Relaxed structures from a DFT study of P on Cu's site at the 1/2⟨110⟩ 60° dislocation in Cu (Fm-3m)

They can include metastable forms and reference structures, such as a clean host or a free molecule. Learned potentials proposed many of the starting structures, and made any amorphous part.

The defect in the dipole's cell (Cu629P), relaxed in PBEsol with the first 420 atoms held:
630
Lattice="38.3183 0 -0.6299 1.134 24.7042 0.6525 0 0 7.559" pbc="T T T"
Cu 18.339 0.992 -0.262
Cu 37.302 9.267 -0.253
Cu 19.851 2.97 -0.183
Cu 34.447 11.239 -0.177
Cu 31.819 0.883 -0.057
Cu 24.316 2.868 -0.147
Cu 28.772 2.868 -0.083
Cu 25.798 4.902 -0.086
Cu 21.376 4.965 -0.121
Cu 16.905 5.121 -0.135
Cu 22.924 6.986 -0.073
Cu 27.272 6.958 -0.053
Cu 31.613 7.018 -0.056
Cu 18.603 7.118 -0.092
Cu 35.933 7.139 -0.117
Cu 33.022 9.123 -0.106
Cu 36.321 1.027 0.007
Cu 33.232 2.956 -0.027
Cu 37.722 3.107 0.033
Cu 30.205 4.933 -0.049
Cu 34.618 5.036 -0.019
Cu 1.882 7.311 0.271
Cu 36.044 23.65 0.636
Cu 2.519 1.179 0.718
Cu 0.779 5.183 0.729
Cu 37.773 19.651 0.664
Cu 39.147 21.733 0.676
Cu 3.948 3.23 0.837
Cu 36.519 17.538 0.844
Cu 7.054 1.239 0.867
Cu 38.01 13.446 0.908
Cu 16.083 1.089 0.986
Cu 11.574 1.232 0.953
Cu 8.514 3.272 1.002
Cu 5.376 5.264 1.049
Cu 36.582 11.314 0.997
Cu 22.087 2.905 1.091
Cu 26.544 2.857 1.143
Cu 17.604 3.058 1.067
Cu 13.071 3.241 1.051
Cu 19.151 5.034 1.129
Cu 14.624 5.216 1.125
Cu 9.965 5.306 1.124
Cu 38.073 7.225 1.056
Cu 35.164 9.186 1.094
Cu 34.068 0.947 1.237
Cu 31.001 2.902 1.207
Cu 23.59 4.921 1.154
Cu 28.002 4.907 1.194
Cu 32.408 4.977 1.225
Cu 20.756 7.04 1.176
Cu 25.098 6.959 1.198
Cu 29.444 6.98 1.209
Cu 33.777 7.071 1.185
Cu 16.478 7.215 1.163
Cu 8.213 7.37 1.197
Cu 12.332 7.409 1.169
Cu 18.027 9.23 1.212
Cu 13.807 9.441 1.219
Cu 9.595 9.493 1.25
Cu 35.471 3.026 1.258
Cu 36.843 5.107 1.274
Cu 5.38 9.435 1.33
Cu 6.79 11.538 1.327
Cu 15.279 11.455 1.26
Cu 11.032 11.574 1.276
Cu 8.23 13.638 1.325
Cu 12.496 13.624 1.302
Cu 9.696 15.72 1.333
Cu 13.987 15.659 1.337
Cu 6.839 17.767 1.347
Cu 3.883 19.775 1.335
Cu 2.234 23.81 1.326
Cu 4.005 7.338 1.35
Cu 2.533 11.462 1.442
Cu 3.964 13.57 1.393
Cu 1.111 15.571 1.445
Cu 5.401 15.675 1.358
Cu 2.503 17.683 1.365
Cu 15.524 17.684 1.382
Cu 11.186 17.778 1.36
Cu 8.288 19.837 1.367
Cu 12.703 19.811 1.406
Cu 5.296 21.849 1.355
Cu 9.753 21.882 1.421
Cu 6.732 23.905 1.412
Cu 1.119 9.351 1.524
Cu 14.21 21.822 1.469
Cu 15.713 23.815 1.548
Cu 11.227 23.913 1.505
Cu 0.26 1.11 1.93
Cu 36.899 21.653 1.904
Cu 38.3 23.733 1.927
Cu 1.669 3.186 1.986
Cu 38.663 17.619 2.031
Cu 4.785 1.219 2.052
Cu 9.318 1.248 2.18
Cu 13.827 1.177 2.232
Cu 6.231 3.251 2.2
Cu 3.078 5.236 2.17
Cu 38.716 11.397 2.162
Cu 37.29 15.494 2.156
Cu 18.339 0.992 2.257
Cu 19.851 2.97 2.336
Cu 15.343 3.156 2.32
Cu 10.794 3.279 2.294
Cu 37.302 9.267 2.267
Cu 34.447 11.239 2.343
Cu 35.876 13.363 2.262
Cu 24.316 2.868 2.373
Cu 28.772 2.868 2.437
Cu 25.798 4.902 2.434
Cu 21.376 4.965 2.399
Cu 16.905 5.121 2.384
Cu 7.662 5.286 2.365
Cu 12.299 5.29 2.387
Cu 22.924 6.986 2.447
Cu 18.603 7.118 2.427
Cu 35.933 7.139 2.403
Cu 14.389 7.326 2.424
Cu 10.282 7.41 2.438
Cu 33.022 9.123 2.414
Cu 31.819 0.883 2.463
Cu 36.321 1.027 2.526
Cu 33.232 2.956 2.492
Cu 30.205 4.933 2.47
Cu 34.618 5.036 2.501
Cu 27.272 6.958 2.466
Cu 31.613 7.018 2.463
Cu 6.117 7.343 2.503
Cu 15.915 9.339 2.473
Cu 7.49 9.461 2.54
Cu 11.7 9.499 2.49
Cu 17.398 11.351 2.517
Cu 13.156 11.537 2.525
Cu 37.722 3.107 2.552
Cu 4.665 11.505 2.634
Cu 8.911 11.566 2.556
Cu 6.098 13.609 2.611
Cu 10.362 13.648 2.569
Cu 14.627 13.561 2.56
Cu 7.548 15.706 2.6
Cu 11.843 15.705 2.593
Cu 4.669 17.732 2.61
Cu 13.359 17.744 2.632
Cu 9.011 17.784 2.611
Cu 1.675 19.72 2.579
Cu 6.086 19.815 2.609
Cu 10.493 19.836 2.647
Cu 3.066 21.799 2.589
Cu 7.524 21.876 2.647
Cu 4.482 23.87 2.623
Cu 3.256 9.406 2.669
Cu 1.828 13.517 2.715
Cu 3.254 15.63 2.651
Cu 14.919 19.76 2.68
Cu 16.449 21.751 2.742
Cu 11.98 21.866 2.709
Cu 8.982 23.918 2.724
Cu 1.882 7.311 2.79
Cu 17.964 23.725 2.821
Cu 13.468 23.881 2.791
Cu 2.519 1.179 3.238
Cu 0.779 5.183 3.249
Cu 37.773 19.651 3.183
Cu 39.147 21.733 3.195
Cu 36.044 23.65 3.156
Cu 7.054 1.239 3.387
Cu 3.948 3.23 3.357
Cu 38.01 13.446 3.427
Cu 36.519 17.538 3.364
Cu 16.083 1.089 3.505
Cu 11.574 1.232 3.472
Cu 8.514 3.272 3.521
Cu 36.582 11.314 3.517
Cu 22.087 2.905 3.61
Cu 17.604 3.058 3.587
Cu 13.071 3.241 3.571
Cu 19.151 5.034 3.649
Cu 14.624 5.216 3.644
Cu 5.376 5.264 3.569
Cu 9.965 5.306 3.644
Cu 38.073 7.225 3.576
Cu 35.164 9.186 3.614
Cu 26.544 2.857 3.662
Cu 31.001 2.902 3.727
Cu 23.59 4.921 3.674
Cu 28.002 4.907 3.713
Cu 32.408 4.977 3.744
Cu 20.756 7.04 3.696
Cu 25.098 6.959 3.718
Cu 29.444 6.98 3.729
Cu 33.777 7.071 3.705
Cu 16.478 7.215 3.683
Cu 8.213 7.37 3.717
Cu 12.332 7.409 3.689
Cu 18.027 9.23 3.732
Cu 13.807 9.441 3.739
Cu 34.068 0.947 3.757
Cu 35.471 3.026 3.777
Cu 36.843 5.107 3.793
Cu 5.38 9.435 3.849
Cu 9.595 9.493 3.769
Cu 6.79 11.538 3.847
Cu 15.279 11.455 3.779
Cu 11.032 11.574 3.796
Cu 8.23 13.638 3.844
Cu 12.496 13.624 3.822
Cu 2.234 23.81 3.846
Cu 4.005 7.338 3.87
Cu 3.964 13.57 3.913
Cu 5.401 15.675 3.878
Cu 9.696 15.72 3.853
Cu 13.987 15.659 3.857
Cu 2.503 17.683 3.885
Cu 15.524 17.684 3.902
Cu 6.839 17.767 3.866
Cu 11.186 17.778 3.88
Cu 3.883 19.775 3.854
Cu 8.288 19.837 3.887
Cu 12.703 19.811 3.925
Cu 5.296 21.849 3.875
Cu 9.753 21.882 3.941
Cu 6.732 23.905 3.932
Cu 1.119 9.351 4.043
Cu 2.533 11.462 3.961
Cu 1.111 15.571 3.965
Cu 14.21 21.822 3.989
Cu 11.227 23.913 4.024
Cu 15.713 23.815 4.068
Cu 0.26 1.11 4.449
Cu 36.899 21.653 4.424
Cu 38.3 23.733 4.447
Cu 1.669 3.186 4.505
Cu 38.663 17.619 4.55
Cu 4.785 1.219 4.571
Cu 9.318 1.248 4.7
Cu 6.231 3.251 4.719
Cu 3.078 5.236 4.69
Cu 38.716 11.397 4.681
Cu 37.29 15.494 4.676
Cu 18.339 0.992 4.777
Cu 13.827 1.177 4.751
Cu 15.343 3.156 4.84
Cu 10.794 3.279 4.814
Cu 37.302 9.267 4.786
Cu 35.876 13.363 4.781
Cu 24.316 2.868 4.892
Cu 19.851 2.97 4.856
Cu 21.376 4.965 4.919
Cu 16.905 5.121 4.904
Cu 7.662 5.286 4.885
Cu 12.299 5.29 4.907
Cu 18.603 7.118 4.947
Cu 35.933 7.139 4.922
Cu 14.389 7.326 4.943
Cu 33.022 9.123 4.934
Cu 34.447 11.239 4.862
Cu 31.819 0.883 4.982
Cu 36.321 1.027 5.046
Cu 28.772 2.868 4.956
Cu 33.232 2.956 5.012
Cu 25.798 4.902 4.953
Cu 30.205 4.933 4.99
Cu 34.618 5.036 5.02
Cu 22.924 6.986 4.966
Cu 27.272 6.958 4.986
Cu 31.613 7.018 4.983
Cu 6.117 7.343 5.022
Cu 10.282 7.41 4.958
Cu 15.915 9.339 4.992
Cu 11.7 9.499 5.01
Cu 17.398 11.351 5.037
Cu 13.156 11.537 5.045
Cu 37.722 3.107 5.072
Cu 7.49 9.461 5.06
Cu 8.911 11.566 5.076
Cu 6.098 13.609 5.131
Cu 10.362 13.648 5.089
Cu 14.627 13.561 5.08
Cu 7.548 15.706 5.12
Cu 11.843 15.705 5.113
Cu 4.669 17.732 5.129
Cu 9.011 17.784 5.13
Cu 1.675 19.72 5.099
Cu 6.086 19.815 5.129
Cu 3.066 21.799 5.109
Cu 4.482 23.87 5.142
Cu 3.256 9.406 5.188
Cu 4.665 11.505 5.153
Cu 1.828 13.517 5.234
Cu 3.254 15.63 5.17
Cu 13.359 17.744 5.151
Cu 10.493 19.836 5.167
Cu 14.919 19.76 5.199
Cu 7.524 21.876 5.167
Cu 11.98 21.866 5.229
Cu 8.982 23.918 5.244
Cu 1.882 7.311 5.31
Cu 16.449 21.751 5.262
Cu 17.964 23.725 5.341
Cu 13.468 23.881 5.311
Cu 37.773 19.651 5.703
Cu 39.147 21.733 5.715
Cu 36.044 23.65 5.675
Cu 2.519 1.179 5.758
Cu 0.779 5.183 5.768
Cu 7.054 1.239 5.907
Cu 3.948 3.23 5.877
Cu 38.01 13.446 5.947
Cu 36.519 17.538 5.883
Cu 16.083 1.089 6.025
Cu 11.574 1.232 5.992
Cu 8.514 3.272 6.041
Cu 36.582 11.314 6.036
Cu 22.087 2.905 6.13
Cu 17.604 3.058 6.107
Cu 13.071 3.241 6.09
Cu 5.376 5.264 6.088
Cu 38.073 7.225 6.096
Cu 35.164 9.186 6.133
Cu 26.544 2.857 6.182
Cu 31.001 2.902 6.247
Cu 23.59 4.921 6.194
Cu 28.002 4.907 6.233
Cu 19.151 5.034 6.168
Cu 14.624 5.216 6.164
Cu 9.965 5.306 6.164
Cu 20.756 7.04 6.215
Cu 25.098 6.959 6.237
Cu 29.444 6.98 6.249
Cu 33.777 7.071 6.224
Cu 16.478 7.215 6.202
Cu 8.213 7.37 6.236
Cu 12.332 7.409 6.209
Cu 34.068 0.947 6.277
Cu 35.471 3.026 6.297
Cu 32.408 4.977 6.264
Cu 36.843 5.107 6.313
Cu 18.027 9.23 6.251
Cu 13.807 9.441 6.258
Cu 9.595 9.493 6.289
Cu 15.279 11.455 6.299
Cu 11.032 11.574 6.316
Cu 12.496 13.624 6.342
Cu 4.005 7.338 6.389
Cu 5.38 9.435 6.369
Cu 6.79 11.538 6.367
Cu 3.964 13.57 6.433
Cu 8.23 13.638 6.364
Cu 5.401 15.675 6.397
Cu 9.696 15.72 6.373
Cu 13.987 15.659 6.377
Cu 2.503 17.683 6.404
Cu 15.524 17.684 6.422
Cu 6.839 17.767 6.386
Cu 11.186 17.778 6.4
Cu 3.883 19.775 6.374
Cu 8.288 19.837 6.406
Cu 12.703 19.811 6.445
Cu 5.296 21.849 6.395
Cu 2.234 23.81 6.365
Cu 2.533 11.462 6.481
Cu 1.111 15.571 6.484
Cu 14.21 21.822 6.509
Cu 9.753 21.882 6.461
Cu 6.732 23.905 6.452
Cu 11.227 23.913 6.544
Cu 1.119 9.351 6.563
Cu 15.713 23.815 6.588
Cu 36.899 21.653 6.944
Cu 0.26 1.11 6.969
Cu 1.669 3.186 7.025
Cu 38.3 23.733 6.966
Cu 4.785 1.219 7.091
Cu 38.663 17.619 7.07
Cu 9.318 1.248 7.22
Cu 6.231 3.251 7.239
Cu 3.078 5.236 7.209
Cu 38.716 11.397 7.201
Cu 37.29 15.494 7.196
Cu 13.827 1.177 7.271
Cu 10.794 3.279 7.334
Cu 35.876 13.363 7.301
Cu 15.343 3.156 7.359
Cu 7.662 5.286 7.405
Cu 12.299 5.29 7.426
Cu 6.117 7.343 7.542
Cu 14.389 7.326 7.463
Cu 10.282 7.41 7.478
Cu 15.915 9.339 7.512
Cu 11.7 9.499 7.53
Cu 7.49 9.461 7.58
Cu 17.398 11.351 7.556
Cu 13.156 11.537 7.565
Cu 8.911 11.566 7.595
Cu 10.362 13.648 7.61
Cu 14.627 13.561 7.599
Cu 7.548 15.706 7.64
Cu 11.843 15.705 7.633
Cu 4.669 17.732 7.649
Cu 1.675 19.72 7.619
Cu 6.086 19.815 7.648
Cu 3.066 21.799 7.628
Cu 3.256 9.406 7.708
Cu 4.665 11.505 7.673
Cu 6.098 13.609 7.651
Cu 3.254 15.63 7.69
Cu 13.359 17.744 7.671
Cu 9.011 17.784 7.651
Cu 10.493 19.836 7.686
Cu 14.919 19.76 7.72
Cu 7.524 21.876 7.688
Cu 11.98 21.866 7.75
Cu 4.482 23.87 7.662
Cu 1.828 13.517 7.754
Cu 16.449 21.751 7.781
Cu 8.982 23.918 7.763
Cu 13.468 23.881 7.83
Cu 17.964 23.725 7.86
Cu 22.833 0.85 -0.229
Cu 27.318 0.821 -0.159
Cu 30.177 11.136 -0.065
Cu 31.61 13.243 -0.093
Cu 24.433 9.028 -0.037
Cu 28.73 9.038 -0.048
Cu 20.152 9.139 -0.045
Cu 25.912 11.085 -0.017
Cu 21.646 11.165 -0.004
Cu 23.118 13.197 0.03
Cu 27.364 13.172 -0.007
Cu 28.8 15.269 0.001
Cu 30.153 17.399 0.033
Cu 24.574 15.232 0.057
P 25.995 17.315 0.115
Cu 21.893 17.4 0.131
Cu 23.93 19.482 0.174
Cu 28.676 19.474 0.204
Cu 25.497 21.447 0.269
Cu 22.472 23.553 0.327
Cu 33.239 19.516 0.436
Cu 30.081 21.501 0.378
Cu 26.98 23.486 0.385
Cu 31.521 23.531 0.525
Cu 34.637 21.572 0.59
Cu 20.589 0.909 1.01
Cu 35.156 15.409 1.004
Cu 25.074 0.821 1.059
Cu 32.312 11.181 1.149
Cu 33.742 13.293 1.094
Cu 29.567 0.84 1.156
Cu 26.582 9.018 1.221
Cu 22.289 9.069 1.22
Cu 30.877 9.074 1.191
Cu 28.045 11.104 1.225
Cu 29.486 13.204 1.219
Cu 30.899 15.311 1.211
Cu 32.267 17.405 1.167
Cu 23.779 11.108 1.252
Cu 19.518 11.248 1.256
Cu 25.242 13.164 1.273
Cu 20.992 13.265 1.296
Cu 16.753 13.471 1.3
Cu 22.468 15.285 1.334
Cu 26.676 15.256 1.291
Cu 18.246 15.488 1.344
Cu 28.033 17.384 1.339
Cu 23.971 17.33 1.368
Cu 19.802 17.502 1.392
Cu 26.323 19.413 1.432
Cu 21.662 19.51 1.434
Cu 17.143 19.685 1.429
Cu 30.939 19.484 1.535
Cu 23.219 21.498 1.514
Cu 18.694 21.661 1.491
Cu 27.781 21.457 1.562
Cu 24.727 23.499 1.611
Cu 20.217 23.632 1.573
Cu 29.245 23.5 1.703
Cu 32.36 21.519 1.751
Cu 35.527 19.576 1.855
Cu 33.785 23.577 1.852
Cu 34.391 17.448 2.242
Cu 22.834 0.846 2.292
Cu 27.318 0.821 2.361
Cu 31.61 13.244 2.428
Cu 33.021 15.347 2.383
Cu 24.434 9.028 2.483
Cu 28.73 9.039 2.472
Cu 20.151 9.137 2.474
Cu 25.913 11.088 2.5
Cu 30.177 11.137 2.455
Cu 21.644 11.161 2.515
Cu 23.115 13.188 2.55
Cu 27.362 13.182 2.508
Cu 28.782 15.285 2.519
Cu 30.14 17.401 2.546
Cu 18.873 13.367 2.559
Cu 24.564 15.218 2.59
Cu 20.357 15.381 2.6
Cu 16.123 15.585 2.602
Cu 21.9 17.397 2.639
Cu 25.987 17.32 2.653
Cu 17.681 17.601 2.651
Cu 23.991 19.444 2.692
Cu 28.645 19.457 2.722
Cu 19.388 19.597 2.692
Cu 25.504 21.447 2.786
Cu 20.952 21.568 2.759
Cu 22.471 23.553 2.848
Cu 30.073 21.492 2.898
Cu 26.982 23.486 2.904
Cu 33.238 19.514 2.956
Cu 31.519 23.529 3.044
Cu 34.636 21.572 3.109
Cu 20.588 0.909 3.53
Cu 35.157 15.408 3.523
Cu 25.073 0.819 3.579
Cu 33.742 13.293 3.613
Cu 29.568 0.841 3.675
Cu 26.582 9.02 3.74
Cu 22.288 9.067 3.74
Cu 30.877 9.073 3.711
Cu 28.043 11.109 3.743
Cu 32.312 11.181 3.669
Cu 29.483 13.209 3.737
Cu 30.891 15.313 3.728
Cu 32.255 17.405 3.685
Cu 23.777 11.103 3.772
Cu 19.518 11.249 3.776
Cu 25.243 13.149 3.794
Cu 20.991 13.265 3.815
Cu 16.753 13.471 3.82
Cu 26.679 15.238 3.817
Cu 22.456 15.283 3.854
Cu 18.248 15.488 3.865
Cu 23.936 17.32 3.903
Cu 28.059 17.373 3.872
Cu 19.815 17.503 3.913
Cu 17.144 19.686 3.949
Cu 26.344 19.43 3.959
Cu 21.666 19.506 3.95
Cu 23.222 21.491 4.026
Cu 18.694 21.66 4.011
Cu 30.931 19.482 4.053
Cu 27.79 21.468 4.085
Cu 24.729 23.49 4.133
Cu 20.217 23.632 4.093
Cu 29.248 23.503 4.223
Cu 32.358 21.517 4.27
Cu 35.528 19.576 4.375
Cu 33.784 23.576 4.372
Cu 22.833 0.848 4.809
Cu 34.387 17.448 4.758
Cu 27.317 0.82 4.881
Cu 31.61 13.243 4.945
Cu 33.021 15.346 4.899
Cu 24.433 9.028 5.003
Cu 28.73 9.039 4.99
Cu 20.151 9.137 4.994
Cu 25.912 11.085 5.024
Cu 30.177 11.136 4.973
Cu 21.643 11.161 5.035
Cu 27.364 13.172 5.032
Cu 28.783 15.283 5.045
Cu 23.114 13.189 5.066
Cu 18.873 13.367 5.078
Cu 24.565 15.221 5.088
Cu 20.359 15.383 5.124
Cu 16.123 15.584 5.122
Cu 25.988 17.314 5.134
Cu 30.144 17.401 5.082
Cu 21.902 17.4 5.181
Cu 17.681 17.601 5.168
Cu 23.983 19.447 5.205
Cu 28.643 19.456 5.243
Cu 19.389 19.597 5.212
Cu 25.507 21.437 5.314
Cu 20.952 21.568 5.276
Cu 30.07 21.491 5.418
Cu 26.981 23.484 5.426
Cu 22.471 23.554 5.365
Cu 33.239 19.516 5.475
Cu 34.638 21.573 5.629
Cu 31.517 23.527 5.564
Cu 20.588 0.909 6.05
Cu 35.156 15.409 6.043
Cu 25.074 0.822 6.098
Cu 33.742 13.293 6.133
Cu 29.566 0.838 6.195
Cu 30.877 9.073 6.23
Cu 32.311 11.181 6.188
Cu 30.9 15.309 6.245
Cu 32.267 17.405 6.204
Cu 26.583 9.018 6.261
Cu 22.288 9.068 6.259
Cu 23.777 11.108 6.292
Cu 28.045 11.102 6.265
Cu 19.519 11.249 6.295
Cu 25.241 13.16 6.314
Cu 29.486 13.203 6.255
Cu 20.993 13.267 6.334
Cu 16.753 13.471 6.339
Cu 26.682 15.233 6.333
Cu 22.468 15.289 6.373
Cu 18.247 15.488 6.384
Cu 23.973 17.336 6.439
Cu 28.037 17.376 6.403
Cu 19.803 17.502 6.433
Cu 26.312 19.388 6.496
Cu 21.663 19.511 6.47
Cu 17.143 19.685 6.468
Cu 23.219 21.502 6.539
Cu 18.695 21.661 6.531
Cu 30.941 19.484 6.572
Cu 27.771 21.449 6.604
Cu 20.217 23.632 6.612
Cu 24.729 23.5 6.65
Cu 29.239 23.496 6.742
Cu 32.362 21.52 6.789
Cu 35.528 19.576 6.894
Cu 33.785 23.577 6.891
Cu 34.391 17.448 7.28
Cu 33.021 15.347 7.421
Cu 18.873 13.367 7.598
Cu 20.359 15.381 7.641
Cu 16.123 15.584 7.642
Cu 17.676 17.601 7.689
Cu 19.388 19.597 7.732
Cu 20.952 21.569 7.798
